Relaxed structures from a DFT study of an adlayer of CHC on Ni-terminated δ-Ni2Si(100) (axes b < a < c)

They can include metastable forms and reference structures, such as a clean host or a free molecule. Learned potentials proposed many of the starting structures, and made any amorphous part.

A slab (C16H8Ni48Si24), relaxed in rev-vdW-DF2 with the first 32 atoms held:
96
Lattice="10.2355 0 0 -0.551 10.2207 0 0 0 25" pbc="T T F"
Ni 0.311 1.679 6
Ni 7.85 4.234 6
Ni 5.154 6.789 6
Ni 2.457 9.344 6
Ni 4.737 0.949 6.646
Ni 2.041 3.504 6.646
Ni 9.58 6.059 6.646
Ni 6.883 8.614 6.646
Si 9.008 0.055 6.872
Si 6.311 2.61 6.872
Si 3.615 5.165 6.872
Si 0.918 7.72 6.872
Si 2.542 1.332 7.232
Si -0.155 3.887 7.232
Si 7.384 6.443 7.232
Si 4.687 8.998 7.232
Ni 8.507 2.226 7.459
Ni 5.81 4.782 7.459
Ni 3.114 7.337 7.459
Ni 0.417 9.892 7.459
Ni 6.777 0.401 8.104
Ni 4.081 2.956 8.104
Ni 1.384 5.511 8.104
Ni 8.923 8.067 8.104
Ni 0.762 2.154 8.508
Ni 8.3 4.709 8.508
Ni 5.604 7.264 8.508
Ni 2.907 9.819 8.508
Ni 9.268 0.329 9.154
Ni 6.571 2.884 9.154
Ni 3.874 5.439 9.154
Ni 1.178 7.994 9.154
Si 4.989 1.222 9.315
Si 2.292 3.777 9.315
Si 9.831 6.333 9.315
Si 7.135 8.888 9.315
Si 8.762 2.476 9.739
Si 6.065 5.031 9.74
Si 3.369 7.586 9.74
Si 0.672 10.141 9.74
Ni 2.794 1.617 9.961
Ni 0.097 4.173 9.96
Ni 7.636 6.728 9.96
Ni 4.94 9.283 9.96
Ni 7.241 0.898 10.666
Ni 4.543 3.453 10.667
Ni 1.848 6.008 10.667
Ni 9.386 8.563 10.666
Ni 0.435 1.756 10.93
Ni 7.974 4.311 10.931
Ni 5.277 6.866 10.93
Ni 2.581 9.421 10.931
Ni 4.699 1.024 11.566
Ni 2.002 3.579 11.566
Ni 9.541 6.134 11.567
Ni 6.844 8.689 11.566
Si 6.269 2.46 12.187
Si 3.571 5.015 12.189
Si 0.876 7.571 12.187
Si 8.415 10.126 12.186
Si 2.572 1.531 12.35
Ni 8.648 2.156 12.294
Ni 5.951 4.711 12.294
Si 7.415 6.641 12.349
Ni 3.255 7.267 12.294
Ni 0.557 9.822 12.293
Si -0.125 4.087 12.351
Si 4.717 9.197 12.35
C 0.047 1.228 12.77
C 7.585 3.783 12.771
C 4.889 6.338 12.77
C 2.191 8.893 12.771
Ni 6.866 0.399 13.221
Ni 4.17 2.954 13.223
Ni 1.472 5.51 13.222
Ni 9.012 8.064 13.222
C 1.19 1.15 13.586
C 8.729 3.705 13.587
C 6.033 6.261 13.586
C 3.335 8.816 13.586
C 5.412 1.827 14.088
C 2.718 4.384 14.083
C 0.019 6.938 14.088
C 7.559 9.494 14.085
H 1.205 0.928 14.661
H 8.744 3.481 14.661
H 6.047 6.04 14.661
H 3.35 8.592 14.66
C 6.023 1.043 14.885
C 3.325 3.599 14.885
C 0.629 6.153 14.885
C 8.168 8.71 14.884
H 6.208 0.699 15.892
H 3.503 3.256 15.893
H 0.812 5.808 15.892
H 8.349 8.366 15.892

A slab (C16H8Ni48Si24), relaxed in rev-vdW-DF2 with the first 32 atoms held:
96
Lattice="10.2355 0 0 -0.551 10.2207 0 0 0 25" pbc="T T F"
Ni 0.311 1.679 6
Ni 7.85 4.234 6
Ni 5.154 6.789 6
Ni 2.457 9.344 6
Ni 4.737 0.949 6.646
Ni 2.041 3.504 6.646
Ni 9.58 6.059 6.646
Ni 6.883 8.614 6.646
Si 9.008 0.055 6.872
Si 6.311 2.61 6.872
Si 3.615 5.165 6.872
Si 0.918 7.72 6.872
Si 2.542 1.332 7.232
Si -0.155 3.887 7.232
Si 7.384 6.443 7.232
Si 4.687 8.998 7.232
Ni 8.507 2.226 7.459
Ni 5.81 4.782 7.459
Ni 3.114 7.337 7.459
Ni 0.417 9.892 7.459
Ni 6.777 0.401 8.104
Ni 4.081 2.956 8.104
Ni 1.384 5.511 8.104
Ni 8.923 8.067 8.104
Ni 0.762 2.154 8.508
Ni 8.3 4.709 8.508
Ni 5.604 7.264 8.508
Ni 2.907 9.819 8.508
Ni 9.268 0.329 9.154
Ni 6.571 2.884 9.154
Ni 3.874 5.439 9.154
Ni 1.178 7.994 9.154
Si 4.998 1.214 9.308
Si 2.301 3.769 9.307
Si 9.84 6.324 9.308
Si 7.143 8.88 9.308
Si 8.737 2.494 9.746
Si 6.04 5.049 9.745
Si 3.344 7.605 9.746
Si 0.647 10.16 9.746
Ni 2.815 1.597 9.948
Ni 0.118 4.151 9.948
Ni 7.658 6.707 9.948
Ni 4.961 9.262 9.948
Ni 7.255 0.877 10.672
Ni 4.559 3.432 10.672
Ni 1.862 5.987 10.672
Ni 9.401 8.543 10.672
Ni 0.381 1.819 10.932
Ni 7.92 4.374 10.933
Ni 5.224 6.929 10.932
Ni 2.527 9.485 10.932
Ni 4.836 0.903 11.555
Ni 2.14 3.458 11.554
Ni 9.678 6.013 11.555
Ni 6.982 8.568 11.554
Si 8.832 0.025 12.218
Si 6.136 2.58 12.218
Si 3.439 5.136 12.217
Si 0.742 7.691 12.217
Si 2.759 1.368 12.336
Ni 8.412 2.373 12.298
Si 0.062 3.923 12.336
Ni 5.716 4.928 12.297
Si 7.601 6.478 12.335
Ni 3.019 7.483 12.296
Si 4.904 9.033 12.336
Ni 0.322 10.038 12.297
C 10.1 1.407 12.772
C 7.403 3.962 12.772
C 4.707 6.517 12.771
C 2.011 9.072 12.771
Ni 6.771 0.495 13.237
Ni 4.074 3.051 13.237
Ni 1.378 5.606 13.237
Ni 8.916 8.162 13.237
C 9.963 2.548 13.585
C 7.266 5.104 13.585
C 4.569 7.659 13.585
C 1.873 10.213 13.585
C 5.304 1.887 14.091
C 2.61 4.444 14.092
C -0.087 6.998 14.091
C 7.451 9.553 14.091
H 2.203 0.005 14.659
H 9.743 2.562 14.659
H 7.045 5.119 14.66
H 4.346 7.672 14.659
C 5.852 1.049 14.883
C 3.16 3.609 14.884
C 0.463 6.163 14.883
C 7.999 8.716 14.883
H 5.969 0.662 15.885
H 3.281 3.225 15.887
H 0.583 5.779 15.886
H 8.118 8.329 15.885

A slab (C16H8Ni48Si24), relaxed in rev-vdW-DF2 with the first 32 atoms held:
96
Lattice="10.2355 0 0 -0.551 10.2207 0 0 0 25" pbc="T T F"
Ni 0.311 1.679 6
Ni 7.85 4.234 6
Ni 5.154 6.789 6
Ni 2.457 9.344 6
Ni 4.737 0.949 6.646
Ni 2.041 3.504 6.646
Ni 9.58 6.059 6.646
Ni 6.883 8.614 6.646
Si 9.008 0.055 6.872
Si 6.311 2.61 6.872
Si 3.615 5.165 6.872
Si 0.918 7.72 6.872
Si 2.542 1.332 7.232
Si -0.155 3.887 7.232
Si 7.384 6.443 7.232
Si 4.687 8.998 7.232
Ni 8.507 2.226 7.459
Ni 5.81 4.782 7.459
Ni 3.114 7.337 7.459
Ni 0.417 9.892 7.459
Ni 6.777 0.401 8.104
Ni 4.081 2.956 8.104
Ni 1.384 5.511 8.104
Ni 8.923 8.067 8.104
Ni 0.762 2.154 8.508
Ni 8.3 4.709 8.508
Ni 5.604 7.264 8.508
Ni 2.907 9.819 8.508
Ni 9.268 0.329 9.154
Ni 6.571 2.884 9.154
Ni 3.874 5.439 9.154
Ni 1.178 7.994 9.154
Si 2.287 3.775 9.307
Si 9.829 6.336 9.326
Si 7.132 8.881 9.308
Si 4.982 1.219 9.419
Si 8.776 2.485 9.717
Si 6.062 5.044 9.72
Si 3.358 7.597 9.747
Si 0.682 10.14 9.738
Ni 2.802 1.621 9.996
Ni 0.089 4.175 9.963
Ni 7.633 6.726 9.968
Ni 4.939 9.283 9.983
Ni 7.301 0.832 10.611
Ni 4.503 3.482 10.642
Ni 1.821 6.01 10.651
Ni 9.396 8.552 10.656
Ni 0.418 1.742 10.925
Ni 7.955 4.315 10.933
Ni 5.26 6.846 10.93
Ni 2.62 9.485 10.964
Ni 1.953 3.597 11.558
Ni 9.52 6.126 11.588
Ni 6.84 8.655 11.566
Ni 4.698 1.082 11.824
Si 6.361 2.55 11.765
Si 8.406 10.111 12.149
Si 3.529 5.024 12.181
Si 0.858 7.574 12.175
Ni 8.63 2.146 12.284
Ni 5.907 4.684 12.327
Ni 3.22 7.247 12.275
Ni 0.55 9.811 12.299
Si 2.484 1.553 12.354
Si -0.168 4.077 12.367
Si 7.386 6.615 12.361
Si 4.704 9.164 12.363
C 0.013 1.203 12.772
C 7.534 3.759 12.784
C 4.865 6.327 12.77
C 2.195 8.89 12.77
Ni 6.849 0.384 13.143
Ni 4.023 2.999 13.188
Ni 1.423 5.513 13.221
Ni 8.97 8.065 13.207
C 1.145 1.138 13.606
C 8.676 3.67 13.595
C 6 6.245 13.599
C 3.328 8.759 13.597
C 5.14 1.624 13.833
C 2.676 4.406 14.105
C -0.031 6.946 14.083
C 7.487 9.511 14.076
H 1.153 0.909 14.678
C 5.883 1.052 14.704
H 8.692 3.464 14.672
H 6.008 6.051 14.678
H 3.329 8.498 14.662
C 3.274 3.604 14.896
C 0.586 6.168 14.883
C 8.119 8.735 14.864
H 6.093 0.885 15.752
H 3.447 3.229 15.895
H 0.782 5.839 15.892
H 8.318 8.41 15.874

A slab (C18H9Ni48Si24), relaxed in rev-vdW-DF2 with the first 32 atoms held:
99
Lattice="10.2355 0 0 -0.551 10.2207 0 0 0 25" pbc="T T F"
Ni 0.311 1.679 6
Ni 7.85 4.234 6
Ni 5.154 6.789 6
Ni 2.457 9.344 6
Ni 4.737 0.949 6.646
Ni 2.041 3.504 6.646
Ni 9.58 6.059 6.646
Ni 6.883 8.614 6.646
Si 9.008 0.055 6.872
Si 6.311 2.61 6.872
Si 3.615 5.165 6.872
Si 0.918 7.72 6.872
Si 2.542 1.332 7.232
Si -0.155 3.887 7.232
Si 7.384 6.443 7.232
Si 4.687 8.998 7.232
Ni 8.507 2.226 7.459
Ni 5.81 4.782 7.459
Ni 3.114 7.337 7.459
Ni 0.417 9.892 7.459
Ni 6.777 0.401 8.104
Ni 4.081 2.956 8.104
Ni 1.384 5.511 8.104
Ni 8.923 8.067 8.104
Ni 0.762 2.154 8.508
Ni 8.3 4.709 8.508
Ni 5.604 7.264 8.508
Ni 2.907 9.819 8.508
Ni 9.268 0.329 9.154
Ni 6.571 2.884 9.154
Ni 3.874 5.439 9.154
Ni 1.178 7.994 9.154
Si 4.997 1.206 9.317
Si 2.292 3.772 9.398
Si 9.824 6.359 9.38
Si 7.134 8.883 9.53
Si 8.774 2.454 9.738
Si 6.087 5.046 9.708
Si 3.354 7.615 9.738
Si 0.645 10.147 9.768
Ni 0.09 4.195 9.918
Ni 7.631 6.71 9.911
Ni 2.812 1.619 9.982
Ni 4.933 9.279 10.063
Ni 4.592 3.455 10.615
Ni 7.288 0.788 10.677
Ni 1.756 6.038 10.657
Ni 9.302 8.509 10.695
Ni 5.272 6.848 10.836
Ni 7.87 4.219 10.924
Ni 2.584 9.487 10.94
Ni 0.526 1.92 10.962
Ni 4.772 1.095 11.578
Ni 9.364 6.064 11.645
Ni 2.184 3.66 11.784
Si 3.737 5.222 11.78
Ni 6.69 8.464 11.891
Si 6.37 2.618 12.038
Ni 8.633 2.204 12.211
Si -0.008 3.972 12.202
Ni 3.198 7.339 12.223
Si 0.761 7.549 12.214
Ni 0.482 9.809 12.216
Si 8.341 10.125 12.194
Ni 5.993 4.894 12.275
Si 2.634 1.52 12.39
Si 4.654 9.347 12.501
C 0.055 1.244 12.723
C 5.904 6.848 12.741
C 2.108 8.897 12.731
C 8.064 4.905 12.754
Ni 6.863 0.554 13.236
Ni 4.282 3.026 13.154
Ni 1.352 5.53 13.194
C 4.669 6.308 13.204
Ni 9.008 8.159 13.343
C 8.787 3.825 13.394
C 1.192 1.09 13.548
Si 7.538 6.489 13.597
C 3.218 8.823 13.602
C 2.475 4.175 13.829
C 0.081 6.981 14.107
C 7.616 9.681 14.104
C 5.458 2.013 14.153
H 4.472 6.072 14.262
H 8.752 3.632 14.475
H 1.178 0.786 14.603
C 3.225 3.602 14.693
H 3.179 8.521 14.657
C 6.107 1.254 14.936
C 0.597 6.103 14.886
C 8.249 8.979 14.966
C 7.205 6.09 15.361
H 3.413 3.409 15.741
H 6.373 0.938 15.933
H 0.663 5.678 15.878
H 8.436 8.719 15.999
C 6.961 5.771 16.511
H 6.744 5.487 17.521

A slab (C18H9Ni48Si24), relaxed in rev-vdW-DF2 with the first 32 atoms held:
99
Lattice="10.2355 0 0 -0.551 10.2207 0 0 0 25" pbc="T T F"
Ni 0.311 1.679 6
Ni 7.85 4.234 6
Ni 5.154 6.789 6
Ni 2.457 9.344 6
Ni 4.737 0.949 6.646
Ni 2.041 3.504 6.646
Ni 9.58 6.059 6.646
Ni 6.883 8.614 6.646
Si 9.008 0.055 6.872
Si 6.311 2.61 6.872
Si 3.615 5.165 6.872
Si 0.918 7.72 6.872
Si 2.542 1.332 7.232
Si -0.155 3.887 7.232
Si 7.384 6.443 7.232
Si 4.687 8.998 7.232
Ni 8.507 2.226 7.459
Ni 5.81 4.782 7.459
Ni 3.114 7.337 7.459
Ni 0.417 9.892 7.459
Ni 6.777 0.401 8.104
Ni 4.081 2.956 8.104
Ni 1.384 5.511 8.104
Ni 8.923 8.067 8.104
Ni 0.762 2.154 8.508
Ni 8.3 4.709 8.508
Ni 5.604 7.264 8.508
Ni 2.907 9.819 8.508
Ni 9.268 0.329 9.154
Ni 6.571 2.884 9.154
Ni 3.874 5.439 9.154
Ni 1.178 7.994 9.154
Si 4.993 1.204 9.301
Si 2.291 3.778 9.379
Si 9.827 6.353 9.371
Si 7.135 8.888 9.528
Si 6.094 5.046 9.71
Si 3.362 7.624 9.731
Si 8.76 2.437 9.756
Si 0.646 10.147 9.767
Ni 0.087 4.182 9.927
Ni 7.638 6.708 9.915
Ni 2.798 1.627 9.961
Ni 4.938 9.289 10.072
Ni 4.598 3.455 10.601
Ni 1.775 6.036 10.635
Ni 9.309 8.524 10.657
Ni 7.286 0.767 10.775
Ni 5.275 6.846 10.829
Ni 7.866 4.199 10.941
Ni 2.585 9.499 10.935
Ni 0.503 1.885 10.972
Ni 4.754 1.117 11.55
Ni 9.39 6.036 11.628
Ni 2.164 3.65 11.744
Si 3.726 5.217 11.78
Ni 6.691 8.477 11.864
Si 6.364 2.604 12.097
Si -0.018 3.948 12.209
Ni 3.213 7.352 12.207
Si 0.797 7.54 12.17
Ni 0.487 9.803 12.22
Ni 8.626 2.189 12.271
Ni 5.992 4.9 12.27
Si 8.35 10.103 12.291
Si 2.635 1.519 12.38
Si 4.687 9.406 12.508
C 5.896 6.859 12.723
C 2.129 8.905 12.724
C 0.057 1.233 12.761
C 8.057 4.914 12.768
Ni 4.254 3.073 13.104
Ni 1.354 5.522 13.17
C 4.667 6.314 13.194
Ni 9.034 8.095 13.196
C 8.782 3.847 13.419
Ni 6.915 0.558 13.506
C 1.216 1.085 13.557
Si 7.534 6.523 13.587
C 3.245 8.834 13.587
C 2.467 4.184 13.839
C 5.553 2.187 14.081
C 0.057 6.997 14.117
C 7.895 9.252 14.16
H 4.471 6.086 14.254
H 8.768 3.684 14.505
H 1.226 0.775 14.61
H 3.213 8.523 14.64
C 3.22 3.587 14.682
C 0.614 6.127 14.871
C 6.143 1.578 15.028
C 6.991 9.619 14.986
C 7.192 6.187 15.361
H 3.422 3.367 15.721
H 0.736 5.712 15.862
H 6.605 9.483 15.987
H 6.315 1.479 16.089
C 6.946 5.931 16.526
H 6.735 5.706 17.552

A slab (C24H12Ni48Si24), relaxed in rev-vdW-DF2 with the first 32 atoms held:
108
Lattice="10.2355 0 0 -0.551 10.2207 0 0 0 25" pbc="T T F"
Ni 0.311 1.679 6
Ni 7.85 4.234 6
Ni 5.154 6.789 6
Ni 2.457 9.344 6
Ni 4.737 0.949 6.646
Ni 2.041 3.504 6.646
Ni 9.58 6.059 6.646
Ni 6.883 8.614 6.646
Si 9.008 0.055 6.872
Si 6.311 2.61 6.872
Si 3.615 5.165 6.872
Si 0.918 7.72 6.872
Si 2.542 1.332 7.232
Si -0.155 3.887 7.232
Si 7.384 6.443 7.232
Si 4.687 8.998 7.232
Ni 8.507 2.226 7.459
Ni 5.81 4.782 7.459
Ni 3.114 7.337 7.459
Ni 0.417 9.892 7.459
Ni 6.777 0.401 8.104
Ni 4.081 2.956 8.104
Ni 1.384 5.511 8.104
Ni 8.923 8.067 8.104
Ni 0.762 2.154 8.508
Ni 8.3 4.709 8.508
Ni 5.604 7.264 8.508
Ni 2.907 9.819 8.508
Ni 9.268 0.329 9.154
Ni 6.571 2.884 9.154
Ni 3.874 5.439 9.154
Ni 1.178 7.994 9.154
Si 4.975 1.196 9.279
Si 2.279 3.752 9.279
Si 9.818 6.307 9.279
Si 7.121 8.862 9.279
Si 8.771 2.537 9.724
Si 6.074 5.092 9.725
Si 3.378 7.647 9.724
Si 0.681 10.203 9.725
Ni 2.811 1.618 9.936
Ni 0.115 4.173 9.936
Ni 7.654 6.728 9.936
Ni 4.957 9.283 9.936
Ni 7.256 0.848 10.656
Ni 4.56 3.403 10.656
Ni 1.863 5.959 10.656
Ni 9.402 8.514 10.656
Ni 0.364 1.797 10.939
Ni 7.903 4.352 10.939
Ni 5.206 6.907 10.939
Ni 2.51 9.462 10.939
Ni 4.816 1.05 11.568
Ni 2.12 3.605 11.568
Ni 9.658 6.16 11.568
Ni 6.962 8.715 11.567
Si 9.184 0.138 11.744
Si 6.487 2.693 11.744
Si 3.791 5.248 11.744
Si 1.094 7.804 11.744
Ni 1.202 0.156 12.601
C 1.236 2.134 12.621
Ni 8.74 2.711 12.601
C 8.775 4.689 12.62
Ni 6.044 5.267 12.601
C 6.078 7.244 12.62
Ni 3.347 7.821 12.601
C 3.382 9.799 12.62
Si 3.127 1.941 12.984
Si 0.43 4.496 12.983
Si 7.969 7.051 12.984
Si 5.272 9.606 12.982
Ni 7.664 0.621 13.407
Ni 4.968 3.177 13.407
Ni 2.27 5.731 13.407
Ni -0.425 8.287 13.407
C 2.982 0.165 13.506
C 0.285 2.719 13.506
C 7.824 5.275 13.506
C 5.127 7.83 13.506
C 6.82 2.53 13.644
C 4.123 5.085 13.643
C 1.426 7.64 13.643
C 8.965 10.195 13.643
C 7.928 2.36 14.344
C 5.232 4.916 14.344
C 2.535 7.471 14.344
C -0.162 10.026 14.344
H 0.251 2.467 14.571
H 7.79 5.022 14.571
H 5.093 7.578 14.571
H 2.397 10.133 14.571
C 6.351 0.026 14.755
C 3.652 2.582 14.755
C 0.958 5.136 14.755
C 8.494 7.692 14.755
H 8.317 2.507 15.349
H 5.62 5.063 15.349
H 2.924 7.618 15.349
H 0.227 10.174 15.349
C 5.827 0.072 15.869
C 3.137 2.632 15.873
C 0.434 5.183 15.869
C 7.979 7.742 15.873
H 5.378 0.16 16.838
H 2.699 2.726 16.847
H -0.014 5.272 16.839
H 7.54 7.836 16.846

A slab (C24H12Ni48Si24), relaxed in rev-vdW-DF2 with the first 32 atoms held:
108
Lattice="10.2355 0 0 -0.551 10.2207 0 0 0 25" pbc="T T F"
Ni 0.311 1.679 6
Ni 7.85 4.234 6
Ni 5.154 6.789 6
Ni 2.457 9.344 6
Ni 4.737 0.949 6.646
Ni 2.041 3.504 6.646
Ni 9.58 6.059 6.646
Ni 6.883 8.614 6.646
Si 9.008 0.055 6.872
Si 6.311 2.61 6.872
Si 3.615 5.165 6.872
Si 0.918 7.72 6.872
Si 2.542 1.332 7.232
Si -0.155 3.887 7.232
Si 7.384 6.443 7.232
Si 4.687 8.998 7.232
Ni 8.507 2.226 7.459
Ni 5.81 4.782 7.459
Ni 3.114 7.337 7.459
Ni 0.417 9.892 7.459
Ni 6.777 0.401 8.104
Ni 4.081 2.956 8.104
Ni 1.384 5.511 8.104
Ni 8.923 8.067 8.104
Ni 0.762 2.154 8.508
Ni 8.3 4.709 8.508
Ni 5.604 7.264 8.508
Ni 2.907 9.819 8.508
Ni 9.268 0.329 9.154
Ni 6.571 2.884 9.154
Ni 3.874 5.439 9.154
Ni 1.178 7.994 9.154
Si 4.987 1.177 9.388
Si 2.291 3.732 9.388
Si 9.83 6.287 9.388
Si 7.133 8.842 9.388
Si 8.743 2.539 9.745
Si 6.046 5.095 9.745
Si 3.35 7.65 9.745
Si 0.653 10.205 9.745
Ni 2.812 1.571 9.959
Ni 0.115 4.126 9.959
Ni 7.654 6.681 9.959
Ni 4.957 9.236 9.959
Ni 7.234 0.792 10.534
Ni 4.537 3.347 10.534
Ni 1.841 5.902 10.534
Ni 9.38 8.457 10.534
Ni 0.302 1.813 10.997
Ni 7.841 4.369 10.997
Ni 5.144 6.924 10.997
Ni 2.447 9.479 10.997
Si 9.121 0.058 11.638
Si 6.424 2.613 11.638
Si 3.727 5.168 11.638
Si 1.031 7.723 11.638
Ni 4.885 0.807 11.71
Ni 2.189 3.361 11.71
Ni 9.727 5.917 11.71
Ni 7.03 8.472 11.71
Ni 0.96 0.339 12.828
C 0.923 2.293 12.771
Ni 8.499 2.894 12.828
C 8.462 4.848 12.771
Ni 5.803 5.449 12.828
C 5.766 7.404 12.771
Ni 3.106 8.005 12.828
C 3.069 9.959 12.771
Ni 7.393 0.667 13.076
Ni 4.697 3.222 13.076
Ni 2 5.778 13.076
Ni 9.539 8.333 13.076
C 6.42 2.462 13.606
C 3.723 5.017 13.607
C 1.027 7.572 13.607
C 8.565 10.127 13.607
C 2.727 0.326 13.737
Si 2.732 2.183 13.717
C 0.031 2.882 13.737
Si 0.036 4.739 13.716
C 7.57 5.437 13.737
Si 7.575 7.294 13.716
C 4.873 7.992 13.737
Si 4.878 9.849 13.716
C 7.494 2.164 14.351
C 4.797 4.72 14.351
C 2.1 7.275 14.351
C 9.639 9.83 14.351
H -0.038 2.425 14.733
H 7.501 4.979 14.732
H 4.805 7.535 14.732
H 2.108 10.089 14.732
C 5.072 0.188 15.435
H 7.76 2.122 15.406
C 2.376 2.742 15.437
H 5.064 4.677 15.406
C 9.914 5.298 15.436
H 2.367 7.232 15.406
C 7.217 7.852 15.436
H -0.33 9.788 15.406
C 4.907 0.556 16.585
C 2.21 3.109 16.586
C 9.749 5.667 16.585
C 7.051 8.22 16.585
H 4.735 0.904 17.583
H 2.037 3.455 17.585
H 9.576 6.015 17.583
H 6.879 8.567 17.584

A slab (C24H12Ni48Si24), relaxed in rev-vdW-DF2 with the first 32 atoms held:
108
Lattice="10.2355 0 0 -0.551 10.2207 0 0 0 25" pbc="T T F"
Ni 0.311 1.679 6
Ni 7.85 4.234 6
Ni 5.154 6.789 6
Ni 2.457 9.344 6
Ni 4.737 0.949 6.646
Ni 2.041 3.504 6.646
Ni 9.58 6.059 6.646
Ni 6.883 8.614 6.646
Si 9.008 0.055 6.872
Si 6.311 2.61 6.872
Si 3.615 5.165 6.872
Si 0.918 7.72 6.872
Si 2.542 1.332 7.232
Si -0.155 3.887 7.232
Si 7.384 6.443 7.232
Si 4.687 8.998 7.232
Ni 8.507 2.226 7.459
Ni 5.81 4.782 7.459
Ni 3.114 7.337 7.459
Ni 0.417 9.892 7.459
Ni 6.777 0.401 8.104
Ni 4.081 2.956 8.104
Ni 1.384 5.511 8.104
Ni 8.923 8.067 8.104
Ni 0.762 2.154 8.508
Ni 8.3 4.709 8.508
Ni 5.604 7.264 8.508
Ni 2.907 9.819 8.508
Ni 9.268 0.329 9.154
Ni 6.571 2.884 9.154
Ni 3.874 5.439 9.154
Ni 1.178 7.994 9.154
Si 4.97 1.214 9.33
Si 2.287 3.74 9.283
Si 9.798 6.308 9.421
Si 7.124 8.841 9.361
Si 8.753 2.53 9.687
Si 3.358 7.645 9.717
Si 0.684 10.194 9.722
Si 6.109 5.085 9.776
Ni 4.92 9.283 9.845
Ni 0.107 4.144 9.891
Ni 2.816 1.622 10.012
Ni 7.633 6.733 10.213
Ni 7.178 0.888 10.516
Ni 1.857 5.929 10.511
Ni 4.636 3.329 10.687
Ni 9.44 8.381 10.814
Ni 0.295 1.798 10.917
Ni 8.015 4.26 11.02
Ni 5.125 6.938 10.994
Ni 2.495 9.443 10.958
Si 9.064 0.091 11.549
Ni 1.977 3.554 11.57
Si 3.711 5.166 11.572
Ni 6.632 8.842 11.646
Ni 4.872 0.969 11.656
Ni -0.289 5.886 11.764
Si 1.206 7.723 11.778
Si 6.567 2.633 11.881
Ni 5.965 4.926 12.338
Ni 1.039 0.083 12.505
C 1.056 2.122 12.616
Si 8.001 7.077 12.594
Ni 3.4 7.863 12.71
C 3.224 9.855 12.678
C 8.777 4.68 12.79
C 5.304 7.741 12.757
Si 3.096 1.992 12.888
Ni 8.793 2.758 12.897
Ni 7.53 0.664 13.124
Ni 2.147 5.711 13.129
C 7.644 5.367 13.348
C 4.042 5.071 13.442
Ni -0.373 8.137 13.446
Si 5.012 9.654 13.352
C 8.772 10.145 13.444
C 2.759 0.237 13.478
C 6.487 7.828 13.469
Ni 4.978 3.066 13.562
C 0.38 2.677 13.732
C 1.491 7.53 13.728
Si 0.262 4.537 13.769
C 6.702 2.326 13.911
C 5.138 4.958 14.164
C -0.397 9.932 14.213
H 7.548 5.361 14.443
C 2.574 7.183 14.402
C 7.86 2.058 14.498
H 6.638 8.161 14.507
H 2.686 0.043 14.554
H 0.388 2.181 14.71
C 3.575 2.615 14.765
C 9.045 7.624 15.031
H 5.543 5.304 15.113
C 4.838 9.682 15.178
H -0.086 10.154 15.232
H 3.004 7.16 15.399
H 8.275 1.97 15.5
C -0.063 4.766 15.566
C 2.884 2.695 15.781
C 8.492 7.579 16.124
C 4.727 9.738 16.389
H 2.273 2.792 16.657
C -0.142 4.692 16.78
H 8.046 7.437 17.088
H 4.629 9.806 17.454
H -0.243 4.702 17.846

A slab (C24H12Ni48Si24), relaxed in rev-vdW-DF2 with the first 32 atoms held:
108
Lattice="10.2355 0 0 -0.551 10.2207 0 0 0 25" pbc="T T F"
Ni 0.311 1.679 6
Ni 7.85 4.234 6
Ni 5.154 6.789 6
Ni 2.457 9.344 6
Ni 4.737 0.949 6.646
Ni 2.041 3.504 6.646
Ni 9.58 6.059 6.646
Ni 6.883 8.614 6.646
Si 9.008 0.055 6.872
Si 6.311 2.61 6.872
Si 3.615 5.165 6.872
Si 0.918 7.72 6.872
Si 2.542 1.332 7.232
Si -0.155 3.887 7.232
Si 7.384 6.443 7.232
Si 4.687 8.998 7.232
Ni 8.507 2.226 7.459
Ni 5.81 4.782 7.459
Ni 3.114 7.337 7.459
Ni 0.417 9.892 7.459
Ni 6.777 0.401 8.104
Ni 4.081 2.956 8.104
Ni 1.384 5.511 8.104
Ni 8.923 8.067 8.104
Ni 0.762 2.154 8.508
Ni 8.3 4.709 8.508
Ni 5.604 7.264 8.508
Ni 2.907 9.819 8.508
Ni 9.268 0.329 9.154
Ni 6.571 2.884 9.154
Ni 3.874 5.439 9.154
Ni 1.178 7.994 9.154
Si 2.285 3.734 9.265
Si 7.127 8.845 9.265
Si 4.971 1.197 9.385
Si 9.814 6.307 9.385
Si 8.734 2.561 9.707
Si 3.34 7.671 9.707
Si 6.079 5.07 9.77
Si 0.686 10.18 9.77
Ni 0.109 4.155 9.871
Ni 4.951 9.266 9.872
Ni 2.801 1.608 10.03
Ni 7.644 6.719 10.03
Ni 7.25 0.83 10.525
Ni 1.857 5.94 10.525
Ni 4.605 3.259 10.756
Ni 9.448 8.369 10.757
Ni 0.272 1.845 10.904
Ni 5.114 6.956 10.905
Ni 7.969 4.367 11.021
Ni 2.576 9.477 11.021
Ni 6.822 8.711 11.55
Si 9.134 0.058 11.591
Ni 1.979 3.601 11.55
Si 3.741 5.169 11.591
Ni 5.05 0.872 11.724
Ni 9.894 5.981 11.725
Si 6.629 2.661 11.78
Si 1.237 7.771 11.78
Ni 1.118 0.281 12.536
Ni 5.96 5.392 12.537
C 1.008 2.247 12.598
C 5.851 7.358 12.598
Si 3.206 2.085 12.73
Si 8.048 7.195 12.729
C 8.732 4.8 12.779
C 3.338 9.912 12.779
Ni 8.799 2.858 12.859
Ni 3.405 7.969 12.861
Ni 7.559 0.725 13.113
Ni 2.166 5.835 13.114
Ni 5.052 3.253 13.402
Ni -0.341 8.362 13.402
C 9.395 0.072 13.492
C 2.842 0.38 13.466
C 4.003 5.183 13.493
C 7.685 5.49 13.466
C 0.394 2.841 13.724
Si 0.257 4.695 13.713
C 5.236 7.951 13.724
Si 5.098 9.806 13.713
C 6.792 2.505 13.778
C 1.399 7.615 13.779
C 5.093 5.028 14.242
C -0.301 10.137 14.241
C 7.874 2.15 14.458
C 2.481 7.261 14.459
H 2.753 0.298 14.556
C 3.626 2.75 14.603
H 7.597 5.408 14.556
C 8.468 7.861 14.603
H 0.422 2.366 14.711
H 5.265 7.478 14.711
H 0.579 0.133 15.257
H 5.421 5.244 15.258
H 8.232 2.071 15.481
C -0.1 5.087 15.477
H 2.838 7.181 15.482
C 4.744 10.198 15.477
C 2.971 2.875 15.639
C 7.813 7.986 15.639
H 2.402 2.987 16.541
H 7.245 8.101 16.541
C 5.149 0.172 16.67
C -0.249 5.275 16.671
H 5.002 0.38 17.711
H 9.835 5.478 17.711
